Relaxed structures: Fm-3m SrSe(100) on P42/mnm GeO2(100)

2 cells of SrSe(100) on 3 of GeO2(100), with [011] along [010]; the film is strained by −0.5% and −2.4% in the plane and +0.7% along its normal. The learned potential PET-MAD placed the film on the substrate, for up to three pairs of terminations. DFT then relaxed up to 6 Å on each side of the interface, with the rest of the substrate held and the rest of the film rigid, and the same atoms of each slab alone.

The interface (24 Ge, 48 O, 12 Se and 12 Sr atoms), relaxed in r2SCAN+rVV10:
96
Lattice="0 4.3996 0 -8.6258 0 0 0 0 50.4" pbc="T T F"
O -5.751 1.603 7.353
O -2.876 1.603 7.353
O -0.001 1.603 7.353
Ge -7.189 2.125 8.325
Ge -4.314 2.125 8.325
Ge -1.438 2.125 8.325
O -5.75 3.203 9.096
O -2.875 3.203 9.096
O 0 3.203 9.096
O -7.188 0.923 9.71
O -4.313 0.923 9.71
O -1.438 0.923 9.71
Ge -5.75 0.002 10.524
Ge -2.875 0.002 10.524
Ge 0 0.002 10.524
O -7.188 3.545 11.368
O -4.312 3.545 11.368
O -1.437 3.545 11.368
O -5.751 1.345 11.876
O -2.875 1.345 11.876
O 0 1.345 11.876
Ge -7.188 2.2 12.727
Ge -4.313 2.2 12.727
Ge -1.438 2.2 12.727
O -5.751 3.055 13.583
O -2.875 3.055 13.583
O 0 3.055 13.583
O -7.188 0.856 14.071
O -4.313 0.856 14.071
O -1.438 0.856 14.071
Ge -5.751 0 14.927
Ge -2.875 0 14.927
Ge 0 0 14.927
O -7.188 3.544 15.782
O -4.313 3.544 15.782
O -1.438 3.544 15.782
O -5.751 1.344 16.271
O -2.875 1.344 16.271
O 0 1.344 16.271
Ge -7.188 2.2 17.127
Ge -4.313 2.2 17.127
Ge -1.438 2.2 17.127
O -5.751 3.055 17.982
O -2.875 3.055 17.982
O 0 3.055 17.982
O -7.188 0.856 18.471
O -4.313 0.856 18.471
O -1.438 0.856 18.471
Ge -5.751 0 19.326
Ge -2.875 0 19.326
Ge 0 0 19.326
O -7.191 3.526 20.14
O -4.303 3.534 20.167
O -1.446 3.535 20.171
O -5.732 1.317 20.687
O -2.874 1.336 20.726
O -0.024 1.323 20.69
Ge -7.193 2.181 21.454
Ge -4.281 2.227 21.565
Ge -1.468 2.228 21.58
O -5.774 3.121 22.249
O -8.607 3.124 22.279
O -2.876 3.151 22.419
O -7.191 1.005 22.913
O -4.343 1.009 23.011
O -1.412 1.009 23.035
Ge -8.608 4.321 23.632
Ge -5.769 4.324 23.582
Ge -2.888 0.033 23.996
O -4.449 3.587 24.571
O -1.326 3.613 24.614
O -7.167 3.716 24.585
Se -3.027 1.147 26.416
Sr -5.35 3.326 26.833
Sr -0.819 3.324 26.97
Se -7.397 1.165 27.156
Sr -7.378 1.133 30.123
Sr -3.078 1.126 30.089
Se -5.186 3.33 30.053
Se -0.959 3.331 30.104
Se -7.388 1.133 33.222
Se -3.075 1.133 33.222
Sr -5.232 3.332 33.222
Sr -0.919 3.332 33.222
Sr -7.388 1.133 36.368
Sr -3.075 1.133 36.368
Se -5.232 3.332 36.368
Se -0.919 3.332 36.368
Se -7.387 1.137 39.489
Se -3.074 1.137 39.489
Sr -5.228 3.337 39.515
Sr -0.915 3.337 39.515
Sr -7.386 1.137 42.567
Sr -3.073 1.137 42.567
Se -5.229 3.337 42.65
Se -0.917 3.337 42.65

The strained slab of Fm-3m SrSe(100) alone (12 Se and 12 Sr atoms), relaxed in r2SCAN+rVV10:
24
Lattice="0 4.3996 0 -8.6258 0 0 0 0 28.8" pbc="T T F"
Se -7.483 1.461 6.549
Se -3.171 1.462 6.547
Sr -5.327 3.661 6.628
Sr -1.013 3.661 6.629
Sr -7.485 1.458 9.678
Sr -3.172 1.46 9.677
Se -5.329 3.66 9.705
Se -1.016 3.66 9.705
Se -7.485 1.457 12.825
Se -3.172 1.457 12.825
Sr -5.328 3.657 12.825
Sr -1.016 3.657 12.825
Sr -7.485 1.457 15.971
Sr -3.172 1.457 15.971
Se -5.328 3.657 15.971
Se -1.016 3.657 15.971
Se -7.483 1.461 19.093
Se -3.171 1.461 19.093
Sr -5.325 3.661 19.118
Sr -1.012 3.661 19.118
Sr -7.482 1.461 22.17
Sr -3.169 1.461 22.17
Se -5.326 3.662 22.253
Se -1.013 3.662 22.253
